Relaxed structures: NaTaO3/PbZr0.25Ge0.75O3 on SrTiO3(001)

Each layer is strained to the substrate's lattice, and an alloy is one ordered cell. In a superlattice, the layers' middles were held while the interfaces relaxed.

A superlattice of the two layers (Ge10Na11O72Pb13Ta11Zr3), relaxed in r2SCAN:
120
Lattice="5.524 0 0 0 5.524 0 -0.0201 0.0044 46.9359" pbc="T T T"
Ta 5.51 0.014 0.037
Ge 2.743 2.761 0.037
O 4.108 1.431 0.091
O 4.104 4.139 0.087
Na 0.021 2.759 1.842
Na 2.729 5.509 1.845
O 0.244 0.024 1.924
O 2.524 2.791 1.882
O 3.911 1.13 3.654
O 4.373 3.9 3.651
Ta 2.782 2.799 3.822
Ta 5.499 0.037 3.905
O 1.174 1.554 4.078
O 1.571 4.319 4.077
Na 2.73 0.136 5.789
O 3.097 2.692 5.803
Na 0.026 2.889 5.791
O 5.159 5.446 5.823
O 1.205 1.556 7.489
O 1.557 4.318 7.489
Ta 2.762 2.762 7.76
Ta 0 5.524 7.76
O 3.967 1.206 8.031
O 4.319 3.968 8.031
O 0.379 0.065 9.7
Na 5.501 2.646 9.7
O 2.383 2.827 9.7
Na 2.785 5.408 9.7
O 3.967 1.206 11.369
O 4.319 3.968 11.369
Ta 2.762 2.762 11.64
Ta 0 5.524 11.64
O 1.205 1.556 11.911
O 1.557 4.318 11.911
Na 2.739 0.116 13.58
O 3.141 2.697 13.58
Na 0.023 2.878 13.58
O 5.145 5.459 13.58
O 1.197 1.566 15.229
O 1.57 4.329 15.264
Ta 2.749 2.743 15.517
Ta 5.511 5.509 15.502
O 3.955 1.191 15.768
O 4.335 3.958 15.788
O 0.367 0.128 17.431
Na 5.497 2.613 17.445
Na 2.767 5.375 17.432
O 2.415 2.795 17.453
O 4.337 3.964 19.13
O 3.944 1.193 19.17
Ta -0.007 5.473 19.341
Ta 2.723 2.711 19.413
O 1.614 4.378 19.506
O 1.155 1.617 19.627
O 5.339 5.451 21.296
O 3.002 2.821 21.36
Na 5.514 2.751 21.526
Pb 2.776 5.477 21.527
O 1.481 1.45 23.232
O 1.448 4.054 23.244
Ge 2.788 2.756 23.315
Zr 0.014 0.006 23.36
O 4.109 1.486 23.417
O 4.029 4.128 23.464
O 0.055 0.038 25.448
Pb 0.038 2.711 25.409
O 2.639 2.827 25.4
Pb 2.805 5.385 25.422
O 4.144 1.419 27.234
O 4.123 4.183 27.217
O 1.342 1.429 27.335
Ge 2.754 2.713 27.272
O 1.379 4.181 27.327
Ge 0.01 5.512 27.276
O 5.464 0.022 29.108
Pb 5.509 2.715 29.14
Pb 2.762 5.406 29.146
O 2.813 2.836 29.15
O 1.459 1.447 31.164
O 4.071 1.468 31.204
Ge 2.754 2.764 31.185
O 1.438 4.06 31.166
O 4.05 4.08 31.206
Zr -0.008 5.526 31.185
Pb 0.017 2.763 33.248
O 2.702 2.763 33.239
Pb 2.762 5.524 33.249
O 0.017 0.004 33.28
O 1.345 1.406 35.149
O 4.109 1.357 35.1
Ge 2.751 2.764 35.123
O 4.158 4.123 35.097
O 1.393 4.171 35.146
Ge -0.011 5.526 35.123
Pb 2.74 0.005 36.997
O 2.801 2.766 37.006
Pb 5.485 2.766 36.997
O 5.486 5.525 36.966
O 1.437 1.47 39.038
Ge 2.75 2.759 39.024
O 1.44 4.074 39.037
Zr -0.016 0.006 39.08
O 4.062 1.476 39.079
O 4.035 4.089 39.095
O 0.026 0.042 41.182
Pb 0.077 2.707 41.16
O 2.639 2.851 41.168
Pb 2.768 5.372 41.152
O 4.141 1.414 42.979
Ge 2.783 2.715 43.038
O 4.098 4.194 42.976
Ge 5.494 5.522 43.043
O 1.333 1.453 43.095
O 1.348 4.214 43.1
O 5.413 0.045 44.912
Pb 0.024 2.731 44.919
O 2.832 2.846 44.938
Pb 2.723 5.417 44.917
O 1.37 1.444 46.791
O 1.387 4.148 46.795
